Relaxed point defects in NaYTe2 (R-3m)

Each is one defect in a periodic cell, named by the atoms that it adds and removes. Nearby atoms may have rearranged, and its site needn't be the most stable one. Unless it was free, the lattice is the bulk crystal's, which may come from another functional.

One interstitial H atom (HNa12Te24Y12, charge +1), loosely relaxed in r2SCAN+rVV10:
49
Lattice="-8.8049 2.5417 -7.4215 -2.2012 -8.8961 -7.4215 -11.0061 1.2709 7.4215" pbc="T T T"
Y -11.007 -3.741 -11.172
Te -11.009 -6.42 -9.487
Te -13.204 -2.55 -9.379
Te -8.822 -2.53 -9.353
Te -6.547 -6.322 -9.346
Na -8.728 -5.057 -7.391
Na -17.639 -5.036 -7.415
Na -13.283 -5.045 -7.391
Na -11.048 -1.245 -7.436
Te -8.813 -7.606 -5.48
Te -4.409 -7.61 -5.457
Te -15.429 -3.793 -5.461
Te -10.992 -3.787 -5.498
Te -6.599 -3.76 -5.465
Te -13.28 -0.001 -5.505
Te -19.811 -3.807 -5.433
Te -8.801 0.118 -5.352
Y -15.357 -6.332 -3.708
Y -11.001 -6.332 -3.73
Y -6.617 -6.317 -3.733
Y -17.606 -2.506 -3.694
Y -13.216 -2.538 -3.729
Y -8.804 -2.548 -3.692
Y -4.389 -2.533 -3.687
Y -15.464 1.296 -3.715
Y -11.231 1.284 -3.736
Y -6.376 1.278 -3.726
H -8.813 1.376 -3.579
Te -13.183 -5.051 -1.965
Te -8.81 -5.063 -1.963
Te -15.394 -1.24 -1.967
Te -11.01 -1.239 -1.989
Te -6.596 -1.236 -1.97
Te -2.193 -1.247 -1.943
Te -17.618 2.575 -1.947
Te -13.261 2.588 -1.946
Na -13.209 -7.566 -0.014
Na -15.377 -3.771 0.011
Na -11.007 -3.801 0
Na -6.639 -3.805 -0.028
Na -17.568 0.022 -0.025
Na -13.175 0.004 -0.025
Na -8.803 -0.026 0.012
Na -4.404 0.017 0
Te -15.344 1.263 1.93
Te -10.995 1.291 1.943
Te -13.202 -2.504 1.954
Te -8.828 -2.529 1.959
Y -11.004 -1.242 3.725
